Relaxed crystal structures

PbGeO3 (P2/c), relaxed in r2SCAN:
{"group": "P2/c", "cell": {"a": 11.525, "b": 7.26, "c": 13.362, "beta": 119.15}, "sites": [["Pb", "4g", 0.1225, 0.452, 0.1743], ["Pb", "4g", 0.1985, 0.1933, 0.9024], ["Pb", "4g", 0.4312, 0.1174, 0.3455], ["Ge", "4g", 0.1433, 0.0951, 0.6136], ["Ge", "4g", 0.2493, 0.3287, 0.4607], ["Ge", "4g", 0.4566, 0.3768, 0.8461], ["O", "2a", 0, 0, 0], ["O", "2f", 0.5, 0.7335, 0.25], ["O", "4g", 0.1006, 0.2191, 0.7038], ["O", "4g", 0.1352, 0.4713, 0.3524], ["O", "4g", 0.1825, 0.2887, 0.5534], ["O", "4g", 0.2569, 0.0799, 0.1685], ["O", "4g", 0.2793, 0.1257, 0.4093], ["O", "4g", 0.3503, 0.4379, 0.2864], ["O", "4g", 0.3928, 0.4645, 0.5399], ["O", "4g", 0.3933, 0.1979, 0.892]]}

LaRhO3 (Pnma), relaxed in r2SCANh:
{"group": "Pnma", "cell": {"a": 5.716, "b": 7.884, "c": 5.514}, "sites": [["La", "4c", 0.0589, 0.25, 0.9855], ["Rh", "4b", 0, 0, 0.5], ["O", "4c", 0.4765, 0.25, 0.0944], ["O", "8d", 0.2985, 0.0486, 0.6973]]}

CaPbO3 (R-3), relaxed in r2SCAN:
{"group": "R-3", "cell": {"a": 5.711, "c": 15.357}, "sites": [["Ca", "6c", 0, 0, 0.3607], ["Pb", "6c", 0, 0, 0.1486], ["O", "18f", 0.3055, 0.0228, 0.246]]}

AgSbO3 (R-3), relaxed in r2SCAN:
{"group": "R-3", "cell": {"a": 5.341, "c": 16.775}, "sites": [["Ag", "6c", 0, 0, 0.3607], ["Sb", "6c", 0, 0, 0.1628], ["O", "18f", 0.3265, 0.0481, 0.2333]]}
